Relaxed surfaces of NaAgSiBeS4 (I-4)

Miller indices refer to the conventional cell with roughly a = 5.9 Å, c = 9.0 Å. A slab's termination, or an adsorbate's site, needn't be the most stable one. Unless it was free, the lattice is the bulk crystal's, which may come from another functional.

A (101) slab (3 Ag, 3 Be, 3 Na, 12 S and 3 Si atoms), relaxed in r2SCAN with the first 8 atoms held:
24
Lattice="5.8915 0 0 -2.9457 5.3954 0 0 0 28.6823" pbc="T T F"
Na 2.946 2.179 12.346
S 1.041 0.351 12.968
Ag 0 4.072 13.58
S 4.465 2.137 14.592
Si 0 0.571 14.814
S 1.905 4.189 15.358
Be 2.946 2.464 16.048
S 1.426 1.001 16.336
Na 5.402 0.661 7.888
S 0.995 3.579 7.893
Ag 2.668 2.219 9.183
S -1.459 5.333 9.6
Si 0.043 3.815 9.765
S -1.015 2.012 10.32
Be 0.026 0.244 11.154
S 1.402 4.221 11.355
Na 0.077 4.455 17.422
S 4.005 2.551 17.847
Ag -0.023 0.976 18.71
S 1.678 4.319 19.643
Si 3.067 2.671 19.8
S 1.935 0.939 20.319
Be -0.157 4.487 20.493
S -1.28 2.966 21.18

A (100) slab (4 Ag, 4 Be, 4 Na, 16 S and 4 Si atoms), relaxed in r2SCAN:
32
Lattice="5.8915 0 0 0 9.0405 0 0 0 26.5094" pbc="T T F"
S 0.982 3.132 7.452
S 4.415 5.583 7.797
Na 5.553 0.915 8.597
Si 0.018 4.431 8.753
Ag 2.73 2.798 9.165
Be 3.227 6.335 9.227
S 1.397 5.718 9.874
S 4.046 7.957 10.22
S 4.847 3.327 10.331
S 1.411 1.056 10.755
Ag 5.797 6.774 11.698
Be 5.829 2.157 11.815
Si 2.907 8.961 11.75
Na 2.835 4.463 11.935
S 4.281 1.135 12.839
S 1.956 7.649 13.121
S 0.99 3.128 13.388
S 4.556 5.656 13.67
Na 0.111 8.983 14.575
Be 3.008 6.677 14.694
Ag 3.04 2.253 14.811
Si 0.039 4.441 14.759
S 1.534 5.576 15.754
S 3.99 7.847 16.179
S 4.792 3.437 16.29
S 1.549 1.198 16.636
Be 5.61 1.815 17.282
Ag 0.216 7.318 17.344
Si 2.928 8.951 17.757
Na 3.284 5.435 17.912
S 4.422 1.062 18.712
S 1.964 7.653 19.058

A (101) slab (6 Ag, 6 Be, 6 Na, 24 S and 6 Si atoms), relaxed in r2SCAN with the first 20 atoms held:
48
Lattice="5.8915 0 0 0 10.7908 0 0 0 29.6276" pbc="T T F"
Na 2.946 2.179 12.346
Na 0 7.574 12.346
S 1.041 0.351 12.968
S 3.987 5.746 12.968
Ag 0 4.072 13.58
Ag 2.946 9.468 13.58
S 4.465 2.137 14.592
S 1.52 7.533 14.592
Si 0 0.571 14.814
Si 2.946 5.966 14.814
S 1.905 4.189 15.358
S 4.851 9.584 15.358
Be 2.946 2.464 16.048
Be 0 7.859 16.048
S 1.426 1.001 16.336
S 4.372 6.396 16.336
Na 0 4.358 17.282
Na 2.946 9.753 17.282
S 3.987 2.53 17.904
S 1.041 7.925 17.904
Na 5.554 0.796 7.84
S 0.963 3.422 7.976
S 4.087 9.121 8.047
Ag 5.639 7.44 9.073
Ag 2.722 2.186 9.192
S 4.389 5.255 9.546
S 1.498 10.696 9.699
Si 0.006 3.768 9.783
Si 3.01 9.174 9.812
S 1.924 7.399 10.378
S 4.853 1.98 10.463
Be 2.918 5.636 10.974
Be 5.857 0.203 11.093
S 1.382 4.224 11.405
S 4.334 9.597 11.477
Ag 5.883 0.846 18.388
Ag 2.987 6.278 18.451
S 1.607 4.381 19.635
S 4.501 9.725 19.607
Si 2.997 2.746 19.763
Si 0.028 8.047 19.769
S 1.888 0.99 20.344
S 4.764 6.375 20.402
Be 2.637 9.884 20.381
Be 5.666 4.552 20.483
S 4.478 3.081 21.264
S 1.405 8.588 21.297
Na 5.514 0.474 21.7

A (301) slab (6 Ag, 6 Be, 6 Na, 24 S and 6 Si atoms), relaxed in r2SCAN with the first 20 atoms held:
48
Lattice="5.8915 0 0 -2.9457 13.8771 0 0 0 27.332" pbc="T T F"
Be 0 1.583 11.455
Na 2.946 3.792 11.935
S 1.52 9.595 12.13
S -1.041 11.785 12.116
S 4.372 0.318 12.246
Ag 0 6.001 12.415
Si 2.946 8.209 12.895
S 1.041 2.305 13.167
Be 0 10.418 13.374
Na 2.946 12.626 13.854
S 4.465 4.552 14.05
S 1.905 6.742 14.035
S -1.52 9.153 14.165
Ag 2.946 0.958 14.334
Si 0 3.167 14.814
S 1.041 11.139 15.086
Be 2.946 5.375 15.294
Na 0 7.584 15.773
S 4.851 1.699 15.954
S -1.426 13.387 15.969
S 1.023 3.413 7.359
Na 5.505 0.877 8.241
S 4.511 5.84 8.237
Si 0.06 4.414 8.887
Ag 2.739 2.648 8.979
S 1.048 12.45 9.246
Be 3.295 6.122 9.808
Na 0.393 8.281 9.907
S 1.499 0.73 10.214
S 4.886 3.021 10.185
S 1.413 5.51 10.248
Ag 2.742 11.528 10.814
Si 0.047 13.224 10.918
S 4.038 7.408 11.206
S 1.429 4.102 16.068
Ag 2.933 9.864 16.323
Si 0.009 11.962 16.792
Be 2.678 13.852 16.751
S 3.951 6.104 16.982
S 1.558 8.387 17.927
S -1.131 10.588 17.941
S 1.459 12.887 18.007
Na 3.238 3.409 18.067
Ag 0.113 5.478 18.235
Be -0.27 8.886 18.683
Si 2.922 6.897 18.76
S 2.004 5.327 19.772
S -1.412 7.755 19.893

A (001) slab (6 Ag, 6 Be, 6 Na, 24 S and 6 Si atoms), relaxed in r2SCAN with the first 20 atoms held:
48
Lattice="8.3318 0 0 0 8.3318 0 0 0 28.3808" pbc="T T F"
Be 2.083 2.083 11.93
Ag 6.249 2.083 11.93
Ag 2.083 6.249 11.93
Be 6.249 6.249 11.93
S 3.893 1.744 12.999
S 0.272 2.421 12.999
S 8.059 5.91 12.999
S 4.438 6.587 12.999
Na 0 0 14.19
Si 4.166 0 14.19
Si 0 4.166 14.19
Na 4.166 4.166 14.19
S 5.91 0.272 15.382
S 6.587 3.893 15.382
S 1.744 4.438 15.382
S 2.421 8.059 15.382
Ag 2.083 2.083 16.451
Be 6.249 2.083 16.451
Be 2.083 6.249 16.451
Ag 6.249 6.249 16.451
Ag 6.12 6.362 8.128
S 0.074 7.064 8.096
S 3.778 5.832 8.386
S 4.59 2.474 8.504
Na 1.093 4.592 8.53
S 8.082 2.105 8.75
Be 6.351 2.808 9.351
Si 8.258 0.158 9.629
Si 4.092 4.187 9.642
Na 4.016 8.322 9.598
S 5.955 4.387 10.755
S 1.672 0.25 10.883
S 2.394 3.918 10.882
S 6.517 8.091 10.857
S 8.078 1.873 17.463
S 4.452 2.44 17.465
S 3.886 5.871 17.585
S 0.225 6.713 17.701
Na 3.66 0.003 18.572
Si 0.01 0.272 18.818
Si 4.482 4.157 18.782
Be 6.946 6.316 18.979
S 6.51 4.458 19.397
Na 0.847 3.282 19.698
S 6.466 8.103 19.801
S 1.517 0.596 20.136
Ag 5.066 1.79 20.427
S 3.448 3.696 20.52
